Relaxed point defects in AgMnO4 (P21/c)

Each is one defect in a periodic cell, named by the atoms that it adds and removes. Nearby atoms may have rearranged, and its site needn't be the most stable one. Unless it was free, the lattice is the bulk crystal's, which may come from another functional.

One O vacancy (Ag16Mn16O63, charge +2), loosely relaxed in r2SCAN:
95
Lattice="-11.1362 0 -0.1187 -5.194 8.2693 6.9628 5.194 8.2693 -6.9628" pbc="T T T"
O -5.885 10.608 -5.016
O 0.212 7.349 -4.559
Ag -7.106 8.684 -4.602
Ag -1.613 8.651 -4.593
Mn -4.353 10.913 -4.617
Mn 1.283 10.968 -4.595
O -5.352 7.251 -4.538
O -3.599 9.531 -4.198
O 1.98 9.559 -4.147
O -7.348 4.663 -3.604
O -1.585 4.703 -3.604
O -4.294 11.951 -3.403
O 1.325 12.009 -3.382
O -8.073 7.164 -3.064
O -2.411 7.113 -2.887
Mn -7.412 5.785 -2.48
Ag 1.197 8.081 -2.49
O -0.592 9.333 -2.477
Mn -1.621 5.766 -2.407
Ag -4.444 7.863 -2.439
O -6.188 9.272 -2.436
O -0.127 6.151 -1.942
O -5.993 6.111 -1.834
O -8.473 10.278 -1.577
O -2.95 1.805 -1.461
O -2.862 10.219 -1.459
O -7.867 13.476 -1.286
O -8.597 5.331 -1.25
Ag -9.75 12.252 -1.218
Mn -6.855 1.555 -1.139
Ag -9.722 3.273 -1.143
Ag -4.213 3.794 -1.136
O -2.423 5.13 -1.138
Mn -6.959 9.926 -1.149
Mn -1.329 9.889 -1.118
Ag -4.179 12.164 -1.098
O -2.347 13.43 -1.069
Mn -1.42 1.55 -1
O -6.333 3.075 -0.79
O -6.175 11.286 -0.695
O -0.715 2.97 -0.569
O -0.567 11.244 -0.619
O -9.46 7.739 -0.481
O -4.231 7.796 -0.223
O -9.821 16.022 -0.087
O -4.145 16.048 -0.067
O -1.223 8.761 0.021
Mn -9.182 6.277 0.117
O -6.957 8.879 0.064
O -1.393 0.524 0.232
O -6.744 0.608 0.151
O -4.871 5.336 0.545
O -10.543 13.569 0.614
O -5.025 13.649 0.609
O -10.519 5.687 0.777
O -8.81 3.281 1.011
Ag -1.255 4.562 1.024
Mn -4.177 6.747 0.995
O -3.084 3.288 1.099
O -7.949 6.252 1.143
O -8.832 11.377 1.106
Ag -6.974 12.647 1.104
Mn -9.781 14.937 1.091
Mn -4.205 14.966 1.112
Ag -6.747 4.274 1.25
O -3.263 11.502 1.216
Ag -1.354 12.624 1.191
O -2.631 6.52 1.435
O -8.253 14.602 1.465
O -2.713 14.561 1.545
O -5.45 2.451 1.916
O -11.151 10.38 1.935
O -5.617 10.596 2.025
Ag -12.512 8.432 2.063
O -5.003 7.326 2.265
Ag -6.82 8.547 2.309
Mn -9.626 10.708 2.36
Mn -4.082 10.842 2.462
O -8.854 9.313 2.759
O -3.373 9.431 2.841
O -12.289 4.786 3.18
O -6.733 4.57 3.458
O -9.615 11.74 3.594
O -4.04 11.822 3.74
O -7.478 7.047 4.038
O -12.991 7.216 3.95
Mn -12.256 5.822 4.404
Mn -6.725 5.703 4.594
O -11.153 9.237 4.613
Ag -3.895 7.986 4.704
Ag -9.325 8.063 4.694
O -5.783 9.204 4.71
O -10.725 6.13 4.804
O -5.198 6.037 5.011
O -13.591 9.86 5.322

One O vacancy (Ag16Mn16O63, charge +1, atomic moments summing to 1 μB), loosely relaxed in r2SCAN:
95
Lattice="-11.1362 0 -0.1187 -5.194 8.2693 6.9628 5.194 8.2693 -6.9628" pbc="T T T"
O -5.896 10.612 -5.016
O -5.335 7.275 -4.578
O 0.201 7.338 -4.564
Ag -1.617 8.644 -4.582
Ag -7.109 8.681 -4.621
Mn -4.364 10.913 -4.608
Mn 1.275 10.942 -4.587
O -3.609 9.53 -4.188
O 1.98 9.539 -4.139
O -7.354 4.662 -3.622
O -1.618 4.69 -3.615
O -4.31 11.953 -3.392
O 1.314 11.987 -3.375
O -8.053 7.17 -3.048
O -2.417 7.114 -2.89
Mn -7.368 5.776 -2.479
Ag 1.203 8.044 -2.483
O -0.575 9.318 -2.457
Mn -1.646 5.751 -2.414
Ag -4.42 7.912 -2.44
O -6.166 9.289 -2.428
O -5.934 6.103 -1.853
O -0.153 6.109 -1.943
O -8.453 10.284 -1.57
O -2.96 1.806 -1.472
O -2.857 10.215 -1.472
O -7.864 13.482 -1.283
O -8.523 5.322 -1.203
Ag -9.736 12.224 -1.207
Mn -6.876 1.56 -1.136
Ag -9.737 3.324 -1.14
Ag -4.238 3.802 -1.131
O -2.45 5.123 -1.141
Mn -6.939 9.935 -1.141
Mn -1.327 9.878 -1.111
Ag -4.168 12.161 -1.092
O -2.338 13.422 -1.064
Mn -1.428 1.545 -1.019
O -6.336 3.07 -0.773
O -6.168 11.303 -0.687
O -0.725 2.96 -0.59
O -0.566 11.23 -0.603
O -9.444 7.763 -0.495
O -4.227 7.803 -0.198
O -9.792 16.029 -0.121
O -4.164 16.06 -0.07
O -1.246 8.749 0.029
Mn -9.156 6.3 0.135
O -6.928 8.893 0.075
O -1.394 0.519 0.213
O -6.779 0.607 0.151
O -4.872 5.341 0.564
O -10.53 13.583 0.585
O -5.024 13.649 0.598
O -10.521 5.702 0.752
O -8.811 3.273 1.028
Ag -1.301 4.574 1.026
Mn -4.178 6.751 1.015
O -3.106 3.259 1.097
O -8.835 11.378 1.11
Ag -6.976 12.65 1.093
Mn -9.764 14.949 1.063
Mn -4.214 14.972 1.104
Ag -6.757 4.281 1.244
O -7.936 6.302 1.189
O -3.26 11.505 1.208
Ag -1.354 12.653 1.172
O -8.239 14.607 1.45
O -2.635 6.514 1.456
O -2.718 14.575 1.533
O -5.456 2.408 1.929
O -11.155 10.38 1.934
O -5.606 10.592 2.021
Ag -12.474 8.45 2.089
O -5 7.325 2.293
Ag -6.819 8.556 2.328
Mn -9.629 10.706 2.363
Mn -4.073 10.85 2.46
O -8.862 9.308 2.76
O -3.356 9.443 2.845
O -12.28 4.773 3.19
O -6.734 4.549 3.461
O -9.62 11.733 3.598
O -4.041 11.836 3.73
O -12.986 7.21 3.943
O -7.497 7.027 4.031
Mn -12.25 5.816 4.404
Mn -6.73 5.692 4.587
O -11.176 9.24 4.612
Ag -9.35 8.045 4.68
Ag -3.908 7.973 4.663
O -5.799 9.198 4.685
O -10.716 6.128 4.804
O -5.205 6.042 4.997
O -13.61 9.892 5.329

One Ag vacancy (Ag15Mn16O64, charge -1), relaxed in r2SCAN:
95
Lattice="-11.1362 0 -0.1187 -5.194 8.2693 6.9628 5.194 8.2693 -6.9628" pbc="T T T"
O -5.85 10.58 -5.076
O -0.381 10.589 -4.992
O -5.279 7.293 -4.693
O 0.211 7.323 -4.659
Ag -1.615 8.593 -4.627
Mn -4.348 10.852 -4.629
Mn 1.156 10.866 -4.557
O -3.607 9.47 -4.161
O 1.848 9.502 -4.082
O -7.174 4.612 -3.699
O -1.589 4.65 -3.66
O -4.332 11.912 -3.418
O 1.182 11.94 -3.359
O -7.942 7.004 -2.882
O -2.364 7.071 -2.916
Mn -7.165 5.652 -2.475
Mn -1.588 5.71 -2.454
Ag -4.421 7.892 -2.547
Ag 1.275 7.999 -2.425
O -6.145 9.245 -2.365
O -0.599 9.215 -2.368
O -5.637 5.98 -2.056
O -0.071 6.053 -2.027
O -8.467 1.856 -1.584
O -8.484 10.161 -1.561
O -2.913 1.859 -1.54
O -2.912 10.159 -1.516
Mn -6.943 1.538 -1.157
Ag -9.774 3.783 -1.184
O -7.92 4.997 -1.18
O -2.372 5.091 -1.166
Ag -9.776 12.094 -1.203
O -7.948 13.358 -1.242
O -2.376 13.361 -1.173
Mn -1.382 1.546 -1.115
Ag -4.181 3.787 -1.13
Mn -6.962 9.849 -1.116
Mn -1.393 9.834 -1.086
Ag -4.205 12.087 -1.141
O -6.179 2.906 -0.701
O -0.636 2.929 -0.642
O -6.213 11.23 -0.648
O -0.633 11.208 -0.626
O -9.772 7.751 -0.249
O -4.182 7.752 -0.224
O -9.76 16.049 -0.228
O -4.157 16.018 -0.184
O -6.926 0.48 0.048
O -1.359 0.486 0.052
O -6.964 8.799 0.102
O -1.383 8.778 0.124
O -10.514 5.325 0.509
O -10.482 13.602 0.511
O -4.929 5.336 0.559
O -4.962 13.606 0.553
Ag -6.907 4.45 1.025
Mn -9.755 6.7 0.962
Mn -4.164 6.713 0.997
Ag -6.942 12.728 1.026
Mn -9.729 14.985 0.975
Mn -4.181 14.965 1.028
O -8.724 3.183 1.053
O -3.228 3.177 1.111
Ag -1.363 4.396 1.094
O -8.761 11.458 1.058
O -3.177 11.466 1.113
Ag -1.347 12.736 1.091
O -8.233 6.384 1.393
O -2.641 6.389 1.423
O -8.187 14.665 1.359
O -2.69 14.59 1.476
O -11.079 10.53 1.906
O -5.493 10.543 1.961
O -10.542 7.317 2.251
O -4.946 7.337 2.285
Ag -12.364 8.591 2.273
Ag -6.783 8.605 2.349
Mn -9.555 10.843 2.341
Mn -3.971 10.854 2.398
O -8.798 9.466 2.789
O -3.217 9.476 2.85
O -12.358 4.647 3.229
O -6.783 4.656 3.297
O -9.54 11.893 3.554
O -3.961 11.906 3.61
O -13.109 7.074 3.981
O -7.531 7.081 4.046
Mn -12.347 5.701 4.438
Mn -6.774 5.707 4.508
Ag -9.518 7.95 4.513
O -11.35 9.198 4.512
O -5.782 9.232 4.54
Ag -3.956 7.956 4.575
O -10.824 6.02 4.87
O -5.253 6.027 4.942

One Mn vacancy (Ag16Mn15O64, charge -1), loosely relaxed in r2SCAN:
95
Lattice="-11.1362 0 -0.1187 -5.194 8.2693 6.9628 5.194 8.2693 -6.9628" pbc="T T T"
O -0.287 10.544 -4.964
O -5.929 10.704 -4.996
O 0.201 7.277 -4.721
O -5.344 7.375 -4.7
Ag -7.153 8.641 -4.655
Ag -1.605 8.634 -4.584
Mn 1.246 10.845 -4.552
Mn -4.38 10.947 -4.573
O -3.654 9.547 -4.148
O 1.984 9.456 -4.1
O -7.173 4.639 -3.741
O -1.503 4.678 -3.743
O 1.301 11.907 -3.352
O -4.328 11.995 -3.353
O -7.912 7.071 -2.979
O -2.318 7.075 -2.931
Mn -7.148 5.694 -2.533
Mn -1.545 5.698 -2.503
Ag -4.342 7.94 -2.501
O -6.175 9.245 -2.462
O -0.557 9.18 -2.358
Ag 1.271 7.955 -2.341
O -7.17 13.208 -2.19
O -5.622 6.012 -2.118
O -0.038 6.023 -2.013
O -8.459 1.906 -1.546
O -2.855 1.855 -1.522
O -8.486 10.145 -1.549
O -2.872 10.119 -1.541
O -2.363 5.03 -1.266
Ag -9.755 3.843 -1.185
Ag -4.181 3.779 -1.171
O -7.927 5.085 -1.232
Ag -9.759 12.148 -1.172
O -2.405 13.344 -1.202
O -7.96 13.413 -1.156
Mn -1.333 1.535 -1.061
Mn -6.951 1.551 -1.096
Mn -6.959 9.802 -1.141
Mn -1.347 9.833 -1.085
Ag -4.158 11.947 -1.071
O -6.166 2.923 -0.656
O -0.598 11.233 -0.679
O -0.576 2.921 -0.64
O -6.185 11.148 -0.623
O -9.764 16.035 -0.254
O -4.235 15.996 -0.268
O -9.802 7.782 -0.15
O -4.204 7.775 -0.247
O -6.943 8.697 0.023
O -6.971 0.52 0.132
O -1.349 0.517 0.181
O -1.338 8.827 0.163
O -4.93 5.319 0.47
O -4.913 13.555 0.494
O -10.493 5.335 0.592
O -10.494 13.609 0.555
Mn -4.141 6.679 0.926
Ag -6.91 4.465 0.996
Mn -9.723 6.71 1.043
O -8.734 11.472 1.01
Ag -6.917 12.751 1
Mn -9.745 15.004 0.978
Mn -4.19 14.951 0.957
O -3.154 3.178 1.114
O -8.77 3.255 1.094
Ag -1.337 4.435 1.094
O -3.138 11.379 1.123
Ag -1.362 12.722 1.064
O -2.598 6.332 1.252
O -8.175 6.405 1.392
O -8.224 14.692 1.415
O -2.664 14.663 1.391
O -11.033 10.521 1.888
O -5.451 10.444 2
O -4.874 7.254 2.264
Ag -6.725 8.529 2.29
Ag -12.252 8.628 2.329
Mn -9.503 10.85 2.305
O -10.454 7.29 2.381
Mn -3.931 10.792 2.432
O -8.722 9.471 2.726
O -3.159 9.433 2.917
O -6.768 4.629 3.266
O -12.913 5.786 3.499
O -9.482 11.895 3.526
O -3.928 11.873 3.619
O -13.146 7.05 3.813
O -7.492 7.065 4.018
Mn -6.771 5.671 4.488
Ag -3.954 7.86 4.541
Ag -9.375 8.163 4.521
O -5.732 9.142 4.642
O -11.355 9.172 4.591
O -5.248 5.96 4.95

One interstitial O atom (Ag16Mn16O65, charge -2), loosely relaxed in r2SCAN:
97
Lattice="-11.1362 0 -0.1187 -5.194 8.2693 6.9628 5.194 8.2693 -6.9628" pbc="T T T"
O -5.822 10.526 -5.158
O -0.274 10.502 -5.046
O -5.33 7.342 -4.724
O 0.201 7.368 -4.682
Ag -7.146 8.629 -4.678
Ag -1.603 8.632 -4.665
Mn -4.331 10.887 -4.661
Mn 1.236 10.805 -4.568
O -3.565 9.519 -4.193
O 1.971 9.431 -4.054
O -7.179 4.608 -3.714
O -1.601 4.696 -3.746
O -4.403 11.912 -3.43
O 1.232 11.894 -3.386
O -7.886 7.072 -2.989
O -2.329 7.145 -2.977
Mn -7.146 5.691 -2.524
Mn -1.566 5.761 -2.539
Ag -4.33 7.977 -2.48
O -6.157 9.255 -2.485
Ag 1.247 7.988 -2.359
O -0.583 9.31 -2.414
O -5.607 5.982 -2.112
O -0.041 6.078 -2.109
O -8.471 1.95 -1.59
O -8.484 10.166 -1.621
O -2.939 1.926 -1.519
O -2.931 10.17 -1.533
Ag -4.237 3.938 -1.296
O -2.356 5.151 -1.251
Mn -6.95 1.609 -1.171
Ag -9.769 3.828 -1.16
O -7.941 5.131 -1.216
Mn -6.965 9.832 -1.182
Ag -9.801 12.104 -1.231
O -7.915 13.319 -1.183
Mn -1.43 1.584 -1.065
Mn -1.4 9.854 -1.112
Ag -4.234 12.092 -1.135
O -2.403 13.348 -1.047
O -6.186 2.973 -0.715
O -6.202 11.196 -0.683
O -0.657 2.949 -0.607
O -0.652 11.215 -0.588
O -9.807 16.049 -0.279
O -4.173 7.611 -0.24
O -9.779 7.779 -0.21
O -4.195 16.061 -0.217
O -6.95 0.551 0.038
O -6.966 8.749 -0.008
O -1.379 8.738 0.043
O -1.451 0.532 0.151
O -10.68 5.342 0.391
O -10.478 13.595 0.525
O -4.64 5.095 0.566
O -4.964 13.648 0.556
Mn -9.745 14.999 0.942
Ag -1.517 4.543 0.989
Ag -6.874 4.653 1.022
Mn -9.935 6.689 0.967
O -8.723 11.32 0.991
Ag -6.968 12.728 0.988
Mn -4.196 15.018 1.003
O -3.09 3.059 1.126
O -8.688 3.275 1.06
Mn -4.241 6.691 1.066
O -3.241 11.583 1.116
Ag -1.356 12.766 1.097
O -8.209 14.718 1.351
O -8.503 6.266 1.535
O -2.65 6.375 1.535
O -6.028 6.51 1.549
O -2.681 14.699 1.463
O -11.011 10.352 1.877
O -5.478 10.529 2.042
Ag -12.694 8.363 2.131
O -10.795 7.272 2.224
Ag -6.648 8.44 2.318
Mn -9.498 10.693 2.285
O -4.488 7.763 2.4
Mn -3.982 10.99 2.443
O -8.704 9.328 2.74
O -3.113 9.729 2.968
O -12.406 4.648 3.257
O -6.939 4.459 3.435
O -9.48 11.773 3.482
O -4.043 12.084 3.62
O -7.578 6.965 4.087
O -13.097 7.076 4.108
Ag -9.57 7.915 4.438
Mn -12.337 5.679 4.48
O -11.352 9.25 4.518
Mn -6.838 5.591 4.561
Ag -4.02 7.843 4.594
O -5.817 9.212 4.638
O -5.282 5.875 4.922
O -10.793 5.97 4.879

One interstitial O atom (Ag16Mn16O65, charge -1, atomic moments summing to 0.9 μB), loosely relaxed in r2SCAN:
97
Lattice="-11.1362 0 -0.1187 -5.194 8.2693 6.9628 5.194 8.2693 -6.9628" pbc="T T T"
O -5.83 10.523 -5.148
O -0.27 10.496 -5.043
O -5.329 7.353 -4.737
O 0.191 7.381 -4.686
Ag -7.153 8.627 -4.674
Ag -1.609 8.644 -4.646
Mn 1.237 10.803 -4.567
Mn -4.34 10.882 -4.65
O -3.579 9.512 -4.182
O 1.966 9.429 -4.053
O -1.59 4.71 -3.753
O -7.179 4.622 -3.731
O -4.414 11.904 -3.418
O 1.233 11.889 -3.383
O -7.891 7.071 -2.981
O -2.355 7.135 -2.977
Mn -7.15 5.689 -2.528
Mn -1.574 5.764 -2.541
Ag -4.348 7.971 -2.48
O -6.169 9.235 -2.455
Ag 1.247 7.996 -2.354
O -0.599 9.29 -2.398
O -5.613 5.978 -2.119
O -0.059 6.105 -2.108
O -8.469 1.935 -1.576
O -8.482 10.159 -1.589
O -2.928 1.924 -1.526
O -2.929 10.181 -1.518
Ag -4.232 3.918 -1.292
O -2.35 5.128 -1.261
Mn -6.949 1.59 -1.158
Ag -9.756 3.809 -1.159
O -7.933 5.104 -1.226
Mn -6.964 9.827 -1.153
Ag -9.802 12.1 -1.23
O -7.918 13.3 -1.208
Mn -1.42 1.579 -1.074
Mn -1.404 9.851 -1.098
Ag -4.237 12.105 -1.132
O -2.399 13.351 -1.07
O -6.179 2.953 -0.708
O -6.195 11.188 -0.667
O -0.643 2.946 -0.624
O -0.645 11.206 -0.583
O -4.153 7.588 -0.253
O -9.803 16.051 -0.297
O -9.772 7.775 -0.213
O -4.207 16.065 -0.221
O -6.961 8.754 0.031
O -6.954 0.538 0.056
O -1.441 0.535 0.148
O -1.394 8.743 0.061
O -10.686 5.347 0.387
O -4.661 5.095 0.516
O -10.486 13.607 0.51
O -4.973 13.655 0.558
Mn -9.748 15.007 0.928
Ag -1.504 4.523 0.992
Ag -6.859 4.603 1.018
Mn -9.928 6.684 0.96
O -8.748 11.347 1.003
Ag -6.977 12.732 0.982
Mn -4.207 15.026 1.002
O -3.095 3.062 1.128
O -8.7 3.271 1.073
Mn -4.231 6.668 1.058
O -3.231 11.613 1.122
Ag -1.358 12.792 1.078
O -8.216 14.713 1.336
O -8.5 6.247 1.522
O -2.662 6.335 1.528
O -2.691 14.709 1.458
O -5.978 6.494 1.591
O -11.022 10.346 1.883
O -5.459 10.552 2.049
O -10.779 7.285 2.212
Ag -12.674 8.388 2.162
Mn -9.514 10.702 2.292
O -4.481 7.791 2.373
Ag -6.652 8.474 2.351
Mn -3.967 11.019 2.451
O -8.708 9.348 2.749
O -3.088 9.769 2.982
O -12.388 4.653 3.235
O -6.929 4.466 3.419
O -9.513 11.777 3.49
O -4.036 12.12 3.621
O -7.571 6.974 4.062
O -13.092 7.071 4.093
Ag -9.564 7.909 4.436
Mn -6.834 5.599 4.542
Mn -12.336 5.673 4.467
O -11.357 9.227 4.527
Ag -4.011 7.849 4.57
O -5.817 9.2 4.627
O -5.282 5.886 4.905
O -10.797 5.966 4.874

One interstitial Ag atom (Ag17Mn16O64, charge +1), relaxed in r2SCAN:
97
Lattice="-11.1362 0 -0.1187 -5.194 8.2693 6.9628 5.194 8.2693 -6.9628" pbc="T T T"
O -5.927 10.512 -5.016
O -0.304 10.461 -4.962
O -5.362 7.292 -4.651
O 0.207 7.342 -4.677
Ag -1.671 8.515 -4.66
Ag -7.185 8.556 -4.672
Mn -4.393 10.836 -4.627
Mn 1.224 10.788 -4.52
O -3.619 9.471 -4.167
O 1.976 9.421 -4.041
O -7.1 4.665 -3.862
O -1.613 4.638 -3.659
O -4.344 11.916 -3.446
O 1.225 11.863 -3.331
O -7.981 7.037 -3.019
O -2.362 7.059 -2.888
Mn -7.199 5.661 -2.615
Ag -4.332 7.967 -2.452
Mn -1.6 5.683 -2.443
Ag 1.163 7.922 -2.401
O -6.167 9.21 -2.382
O -0.637 9.231 -2.38
O -5.71 6.024 -2.036
O -0.077 6.007 -2.027
O -8.487 1.829 -1.611
O -8.464 10.219 -1.585
O -2.898 1.851 -1.521
O -2.935 10.194 -1.506
O -8.031 4.977 -1.386
Mn -6.953 1.554 -1.179
Ag -9.81 3.745 -1.183
O -2.381 5.062 -1.154
Ag -9.762 12.13 -1.185
Ag -4.198 12.167 -1.184
O -7.925 13.396 -1.169
O -2.378 13.453 -1.173
Mn -1.384 1.541 -1.05
Ag -4.176 3.762 -1.134
Mn -6.957 9.898 -1.132
Mn -1.408 9.869 -1.095
O -6.22 2.956 -0.733
O -0.635 11.245 -0.66
O -6.179 11.265 -0.711
O -0.648 2.92 -0.571
O -9.798 7.749 -0.228
O -4.101 7.697 -0.176
O -4.198 16.046 -0.214
O -9.776 16.102 -0.164
O -6.913 0.514 0.039
Ag -6.666 6.695 0.025
O -1.389 0.474 0.144
O -1.387 8.826 0.123
O -6.977 8.878 0.139
O -10.607 5.326 0.48
O -10.474 13.632 0.503
O -4.814 5.284 0.65
O -4.927 13.617 0.558
O -8.824 3.154 1.016
Mn -9.839 6.677 0.969
Ag -6.925 12.767 1.03
Ag -1.362 12.788 0.984
Mn -9.746 15.007 1.007
Mn -4.184 15.004 1.004
Mn -4.05 6.685 1.078
O -8.733 11.472 1.061
O -3.168 11.516 1.095
O -3.171 3.11 1.15
Ag -6.759 4.008 1.23
Ag -1.369 4.367 1.158
O -8.322 6.302 1.421
O -8.216 14.711 1.434
O -2.66 14.704 1.444
O -2.527 6.392 1.5
O -11.053 10.535 1.882
O -5.482 10.583 1.934
O -10.607 7.302 2.259
O -4.86 7.329 2.334
Ag -12.367 8.628 2.275
Mn -9.538 10.847 2.333
Mn -3.957 10.892 2.374
Ag -6.678 8.737 2.492
O -8.79 9.468 2.788
O -3.211 9.508 2.816
O -12.387 4.63 3.302
O -6.752 4.671 3.327
O -9.544 11.893 3.55
O -3.952 11.924 3.602
O -13.087 7.086 4.023
O -7.509 7.126 3.999
Mn -12.338 5.711 4.486
Mn -6.755 5.765 4.504
Ag -9.525 7.949 4.475
O -11.349 9.219 4.499
Ag -3.882 8.03 4.648
O -5.743 9.227 4.635
O -10.802 6.011 4.886
O -5.242 6.091 4.951

One interstitial Mn atom (Ag16Mn17O64, charge +5), loosely relaxed in r2SCAN:
97
Lattice="-11.1362 0 -0.1187 -5.194 8.2693 6.9628 5.194 8.2693 -6.9628" pbc="T T T"
Mn -3.117 8.222 -6.047
O -3.191 6.644 -5.339
O -5.932 10.498 -5.117
O -0.319 10.452 -4.932
O -3.42 9.333 -4.752
Mn -4.394 10.834 -4.822
O -5.686 7.11 -4.651
O 0.323 7.165 -4.686
Ag -7.243 8.589 -4.669
Mn 1.193 10.839 -4.478
Ag -1.217 8.64 -4.14
O 1.97 9.459 -4.039
O -7.203 4.588 -3.719
O -1.617 4.754 -3.74
O -4.275 11.639 -3.452
O 1.15 11.849 -3.234
O -7.928 7.036 -2.974
O -2.279 7.169 -2.844
Mn -7.17 5.651 -2.525
Mn -1.555 5.728 -2.472
O -6.072 9.152 -2.538
Ag -4.315 7.864 -2.404
Ag 1.411 8.006 -2.216
O -5.638 5.944 -2.089
O -0.383 9.185 -2.134
O -0.02 5.978 -2.028
O -8.307 2.125 -1.77
O -8.378 10.088 -1.643
O -2.813 10.086 -1.585
O -2.949 1.953 -1.461
Mn -6.863 1.685 -1.29
Ag -9.941 4.072 -1.295
O -2.363 13.287 -1.315
Ag -4.243 3.968 -1.231
O -7.962 5.048 -1.223
O -2.363 5.08 -1.215
Mn -6.847 9.778 -1.233
Ag -4.125 12.016 -1.241
Mn -1.433 1.614 -1.051
Ag -9.66 11.923 -1.129
O -7.951 13.439 -1.077
Mn -1.346 9.815 -0.964
O -6.1 11.168 -0.789
O -6.075 2.923 -0.597
O -0.656 2.984 -0.602
O -0.631 11.21 -0.51
O -4.12 7.758 -0.169
O -4.216 15.961 -0.227
O -7.046 0.402 -0.118
O -9.845 7.836 -0.127
O -6.827 8.736 -0.021
O -9.84 16.346 -0.006
O -1.43 0.567 0.165
O -1.446 8.796 0.262
O -10.606 13.571 0.348
O -4.935 5.331 0.531
O -4.877 13.49 0.475
O -10.621 5.405 0.61
O -8.917 3.37 0.912
Ag -7.001 4.569 0.933
Mn -4.129 14.873 0.948
Mn -4.195 6.705 1.029
O -8.718 11.484 1.017
Ag -6.751 12.455 1.049
Mn -10.044 14.928 1.014
Mn -9.831 6.765 1.06
O -3.196 11.358 1.124
Ag -1.39 12.608 1.094
O -3.208 3.228 1.236
Ag -1.436 4.492 1.152
O -2.585 14.571 1.3
O -8.304 6.425 1.451
O -2.702 6.386 1.558
O -11.008 10.498 1.9
O -5.535 10.469 1.959
O -5.054 7.333 2.269
Ag -12.438 8.531 2.345
Ag -6.852 8.527 2.265
Mn -9.499 10.853 2.321
O -10.58 7.407 2.37
Mn -4.012 10.784 2.408
O -8.704 9.501 2.797
O -3.256 9.409 2.933
O -6.686 4.713 3.168
O -12.505 4.693 3.363
O -9.508 11.931 3.504
O -4.024 11.869 3.581
O -7.57 7.075 3.987
O -13.181 7.159 4.123
Mn -6.759 5.715 4.419
Ag -9.534 7.939 4.482
Ag -4.109 7.947 4.462
O -11.179 9.342 4.464
Mn -12.416 5.757 4.553
O -5.865 9.227 4.627
O -10.87 6.055 4.875
O -5.268 6.107 4.905

One interstitial Mn atom (Ag16Mn17O64, charge +3, atomic moments summing to 1.9 μB), loosely relaxed in r2SCAN:
97
Lattice="-11.1362 0 -0.1187 -5.194 8.2693 6.9628 5.194 8.2693 -6.9628" pbc="T T T"
O -5.6 10.158 -5.281
O -0.252 10.499 -5.011
O -5.391 7.323 -4.678
O 0.262 7.38 -4.694
Ag -7.197 8.534 -4.707
Mn 1.257 10.85 -4.572
Ag -1.49 8.632 -4.459
Mn -4.245 10.69 -4.307
O 2.03 9.473 -4.126
O -7.158 4.71 -3.777
O -3.407 9.364 -3.81
O -1.585 4.635 -3.683
O -4.462 11.905 -3.294
O 1.228 11.873 -3.344
O -7.899 7.129 -2.966
O -2.383 7.034 -2.931
Mn -7.135 5.729 -2.545
Mn -1.553 5.7 -2.488
Ag -4.409 7.845 -2.5
O -6.095 9.347 -2.522
Ag 1.324 8.092 -2.339
O -0.549 9.215 -2.279
O -0.022 6.127 -2.154
O -5.609 6.028 -2.11
O -2.735 2.113 -1.576
O -8.459 10.142 -1.604
Ag -9.966 4.332 -1.474
O -2.817 10.207 -1.395
O -8.548 1.934 -1.348
O -7.903 5.095 -1.251
Mn -1.361 1.396 -1.177
Mn -6.922 9.847 -1.197
Ag -9.754 12.076 -1.18
O -2.369 13.241 -1.196
O -7.984 13.329 -1.23
Mn -6.922 1.566 -1.062
Ag -4.116 3.84 -1.096
O -2.213 5.057 -1.135
Mn -1.316 9.845 -0.973
Ag -4.22 12.052 -1.033
O -0.167 2.526 -0.749
O -6.133 2.924 -0.656
O -6.221 11.213 -0.637
O -0.53 11.21 -0.513
O -4.191 7.791 -0.259
O -4.226 16.027 -0.259
O -9.792 7.719 -0.229
O -6.886 8.717 -0.063
O -9.821 16.419 -0.133
O -1.584 0.416 0.063
O -6.849 0.506 0.124
Mn -9.779 1.839 0.099
O -1.326 8.778 0.221
O -10.583 13.839 0.336
O -10.492 5.266 0.531
O -4.948 5.343 0.467
O -4.989 13.623 0.56
Ag -6.989 4.482 0.945
Mn -9.803 15.127 0.933
Mn -9.759 6.675 0.983
Mn -4.249 6.743 0.951
Ag -6.991 12.762 1.019
Ag -1.375 12.757 1.044
Mn -4.197 14.996 0.971
O -3.137 3.228 1.123
Ag -1.424 4.646 1.099
O -3.175 11.372 1.099
O -8.849 11.54 1.1
O -8.622 2.875 1.184
O -8.296 14.748 1.321
O -8.226 6.386 1.397
O -2.672 14.66 1.376
O -2.753 6.474 1.491
O -5.499 10.467 1.978
O -11.127 10.565 1.997
O -5.128 7.343 2.182
Ag -6.955 8.562 2.204
O -10.55 7.297 2.267
Ag -12.362 8.617 2.356
Mn -3.986 10.81 2.396
Mn -9.602 10.893 2.397
O -8.832 9.513 2.838
O -3.236 9.462 2.957
O -6.878 4.521 3.242
O -12.396 4.618 3.231
O -3.981 11.942 3.53
O -9.584 11.934 3.616
O -7.649 6.934 4.003
O -13.164 7.054 3.986
Ag -4.083 7.771 4.335
Mn -6.845 5.589 4.44
Mn -12.396 5.677 4.438
Ag -9.621 7.897 4.44
O -5.982 8.865 4.505
O -11.461 9.215 4.554
O -5.307 5.943 4.814
O -10.883 6.009 4.87
